Relaxed structures: P-3m1 SiTe2(0001) on C2/m In2Ge2O7(110)

9 cells of SiTe2(0001) on 4 of In2Ge2O7(110), with [5-4-10] along [001]; the film is strained by +1.6% and −4.6% in the plane and +1.9% along its normal. The learned potential PET-MAD placed the film on the substrate, for up to three pairs of terminations. DFT then relaxed up to 6 Å on each side of the interface, with the rest of the substrate held and the rest of the film rigid, and the same atoms of each slab alone.

The interface (32 Ge, 32 In, 112 O, 18 Si and 36 Te atoms), relaxed in r2SCAN+rVV10:
230
Lattice="9.877 0 0 -1.428 10.9699 0 0 0 46.08" pbc="T T F"
O -0.174 2.613 6.565
O 4.765 2.613 6.565
O -0.888 8.098 6.565
O 4.051 8.098 6.565
O 2.97 0.142 6.824
O 7.908 0.142 6.824
O 2.256 5.627 6.824
O 7.194 5.627 6.824
In 1.258 3.894 7.346
In 6.196 3.894 7.346
In 0.544 9.379 7.346
In 5.482 9.379 7.346
Ge 3.794 1.515 7.545
Ge 8.733 1.515 7.545
Ge 3.08 7 7.545
Ge 8.019 7 7.545
O 2.626 2.593 8.37
O 7.564 2.593 8.37
O 1.912 8.078 8.37
O 6.85 8.078 8.37
O -0.031 0.961 8.781
O 4.907 0.961 8.781
O -0.745 6.446 8.781
O 4.193 6.446 8.781
O 0.613 4.074 9.318
O 5.552 4.074 9.318
O -0.101 9.559 9.318
O 4.838 9.559 9.318
Ge -0.31 5.358 10.069
Ge 4.629 5.358 10.069
Ge -1.024 10.843 10.069
Ge 3.915 10.843 10.069
In 2.067 2.867 10.441
In 7.005 2.867 10.441
In 1.353 8.352 10.441
In 6.291 8.352 10.441
O 3.224 4.682 10.868
O 8.162 4.682 10.868
O 2.51 10.167 10.868
O 7.448 10.167 10.868
O 1.342 0.969 11.068
O 6.28 0.969 11.068
O 0.628 6.454 11.068
O 5.566 6.454 11.068
O 0.866 3.906 11.937
O 5.805 3.906 11.937
O 0.152 9.391 11.937
O 5.091 9.391 11.937
O 3.503 2.071 11.953
O 8.442 2.071 11.953
O 2.789 7.556 11.953
O 7.728 7.556 11.953
In 2.796 0.142 12.479
In 7.735 0.142 12.479
In 2.082 5.627 12.479
In 7.021 5.627 12.479
Ge 4.475 3.225 12.855
Ge 9.413 3.225 12.855
Ge 3.761 8.71 12.855
Ge 8.699 8.71 12.855
O 3.503 4.422 13.698
O 8.442 4.422 13.698
O 2.789 9.907 13.698
O 7.728 9.907 13.698
O 0.327 2.309 14.088
O 5.266 2.309 14.088
O -0.387 7.794 14.088
O 4.552 7.794 14.088
O 2.09 0.197 14.478
O 7.028 0.197 14.478
O 1.376 5.682 14.478
O 6.314 5.682 14.478
Ge 1.118 1.394 15.321
Ge 6.057 1.394 15.321
Ge 0.404 6.879 15.321
Ge 5.343 6.879 15.321
In 2.796 4.477 15.697
In 7.735 4.477 15.697
In 2.082 9.962 15.697
In 7.021 9.962 15.697
O 4.726 0.713 16.239
O 9.665 0.713 16.239
O 2.09 2.547 16.223
O 7.028 2.547 16.223
O 4.013 6.198 16.239
O 8.951 6.198 16.239
O 1.376 8.032 16.223
O 6.314 8.032 16.223
O 2.294 0.009 17.187
O 7.233 0.009 17.187
O 4.217 3.659 17.203
O 9.156 3.659 17.203
O 1.58 5.494 17.187
O 6.519 5.494 17.187
O 3.503 9.144 17.203
O 8.442 9.144 17.203
In 3.511 1.73 17.729
In 8.449 1.73 17.729
In 2.796 7.214 17.729
In 7.735 7.214 17.729
Ge 0.25 4.813 18.105
Ge 5.189 4.813 18.105
Ge -0.464 10.298 18.105
Ge 4.475 10.298 18.105
O -0.007 0.525 18.948
O 4.931 0.525 18.948
O -0.721 6.01 18.948
O 4.217 6.01 18.948
O 1.041 3.897 19.338
O 5.98 3.897 19.338
O 0.327 9.382 19.338
O 5.266 9.382 19.338
O 2.804 1.784 19.728
O 7.742 1.784 19.728
O 2.09 7.269 19.728
O 7.028 7.269 19.728
Ge 1.832 2.982 20.571
Ge 6.771 2.982 20.571
Ge 1.118 8.467 20.571
Ge 6.057 8.467 20.571
In 4.225 0.58 20.947
In 9.163 0.58 20.947
In 3.511 6.065 20.947
In 8.449 6.065 20.947
O 0.502 2.301 21.489
O 5.441 2.301 21.489
O 2.804 4.135 21.473
O 7.742 4.135 21.473
O -0.212 7.786 21.489
O 4.726 7.786 21.489
O 2.09 9.62 21.473
O 7.028 9.62 21.473
O 4.953 5.25 22.335
O -0.697 10.741 22.346
O 4.253 10.715 22.349
O 0.037 5.239 22.355
O 3.079 1.542 22.546
O 8.023 1.532 22.555
O 2.363 7.028 22.559
O 7.314 7.01 22.561
In 4.255 3.348 22.983
In 9.203 3.336 22.975
In 3.539 8.82 22.996
In 8.491 8.831 22.975
Ge 6.614 0.852 23.339
Ge 5.898 6.336 23.341
Ge 1.681 0.856 23.351
Ge 0.965 6.337 23.363
O 5.673 2.103 24.12
O 5.01 7.617 24.143
O 0.772 2.119 24.159
O 0.004 7.571 24.151
O 0.744 10.628 24.519
O 6.296 5.142 24.552
O 1.451 5.232 24.619
O 5.612 10.726 24.627
O 8.653 3.652 25.022
O 7.935 9.145 25.023
O 3.691 3.578 25.052
O 2.998 9.071 25.081
Ge 7.399 4.643 25.807
Ge 2.586 4.729 25.849
Ge 1.77 10.124 25.834
Ge 6.793 10.255 25.825
In 5.018 2.237 26.09
In 0.132 2.434 26.136
In -0.699 7.774 26.113
In 4.42 7.858 26.137
O 9.01 0.667 26.545
O 3.967 0.535 26.602
O 8.12 6.046 26.573
O 3.461 6.069 26.56
O 6.492 3.506 26.802
O 0.761 9.067 26.82
O 1.591 3.709 26.896
O 5.867 9.172 26.867
Te 9.139 3.291 29.398
Te 6.16 0.843 29.487
Te 2.739 2.063 29.504
Te 5.605 4.557 29.528
Te 2.221 5.771 29.532
Te 8.732 7.037 29.499
Te 8.248 10.596 29.515
Te 5.159 8.105 29.558
Te 1.835 9.417 29.609
Si 8.302 1.335 31.029
Si 1.39 3.76 31.044
Si 7.775 4.988 31.047
Si 4.839 2.523 31.121
Si 7.394 8.67 31.138
Si 1.891 0.102 31.179
Si 4.349 6.183 31.194
Si 0.945 7.424 31.186
Si 3.889 9.846 31.204
Te 0.526 1.801 32.687
Te 6.987 3.009 32.676
Te 0.025 5.396 32.687
Te 6.532 6.66 32.727
Te 6.035 10.33 32.715
Te 4.024 0.588 32.8
Te 3.475 4.187 32.758
Te 3.045 7.853 32.84
Te -0.394 9.095 32.798
Te 6.149 0.972 36.291
Te 2.698 2.191 36.291
Te 9.124 3.41 36.291
Te 5.673 4.629 36.291
Te 2.222 5.848 36.291
Te 8.648 7.067 36.291
Te 5.197 8.286 36.291
Te 1.746 9.505 36.291
Te 8.172 10.723 36.291
Si 1.842 0.178 37.938
Si 8.268 1.397 37.938
Si 4.817 2.616 37.938
Si 1.366 3.835 37.938
Si 7.792 5.054 37.938
Si 4.341 6.273 37.938
Si 0.89 7.492 37.938
Si 7.316 8.711 37.938
Si 3.865 9.93 37.938
Te 3.962 0.62 39.569
Te 0.511 1.839 39.569
Te 6.938 3.058 39.569
Te 3.486 4.277 39.569
Te 0.035 5.496 39.569
Te 6.462 6.715 39.569
Te 3.01 7.934 39.569
Te -0.441 9.152 39.569
Te 5.986 10.371 39.569

The strained slab of P-3m1 SiTe2(0001) alone (18 Si and 36 Te atoms), relaxed in r2SCAN+rVV10:
54
Lattice="9.877 0 0 -1.428 10.9699 0 0 0 23.04" pbc="T T F"
Te 6.168 0.863 6.475
Te 2.718 2.08 6.476
Te 9.145 3.299 6.477
Te 5.694 4.519 6.475
Te 2.243 5.738 6.475
Te 8.669 6.956 6.476
Te 5.219 8.174 6.477
Te 1.768 9.393 6.477
Te 8.193 10.614 6.475
Si 1.87 0.099 8.083
Si 8.295 1.318 8.083
Si 4.845 2.539 8.083
Si 1.395 3.758 8.084
Si 7.821 4.975 8.083
Si 4.369 6.193 8.083
Si 0.918 7.412 8.084
Si 7.346 8.633 8.084
Si 3.896 9.851 8.083
Te 3.997 0.555 9.695
Te 0.544 1.774 9.695
Te 6.971 2.993 9.697
Te 3.52 4.212 9.698
Te 0.069 5.431 9.697
Te 6.495 6.65 9.696
Te 3.044 7.869 9.695
Te -0.406 9.087 9.698
Te 6.021 10.306 9.699
Te 6.104 0.973 13.208
Te 2.653 2.192 13.208
Te 9.079 3.411 13.208
Te 5.628 4.63 13.208
Te 2.177 5.849 13.208
Te 8.603 7.068 13.208
Te 5.152 8.287 13.208
Te 1.701 9.506 13.208
Te 8.127 10.725 13.208
Si 1.796 0.179 14.855
Si 8.222 1.398 14.855
Si 4.771 2.617 14.855
Si 1.32 3.836 14.855
Si 7.746 5.055 14.855
Si 4.295 6.274 14.855
Si 0.844 7.493 14.855
Si 7.27 8.712 14.855
Si 3.819 9.931 14.855
Te 3.917 0.621 16.486
Te 0.466 1.84 16.486
Te 6.892 3.059 16.486
Te 3.441 4.278 16.486
Te -0.01 5.497 16.486
Te 6.416 6.716 16.486
Te 2.965 7.935 16.486
Te -0.486 9.153 16.486
Te 5.94 10.372 16.486
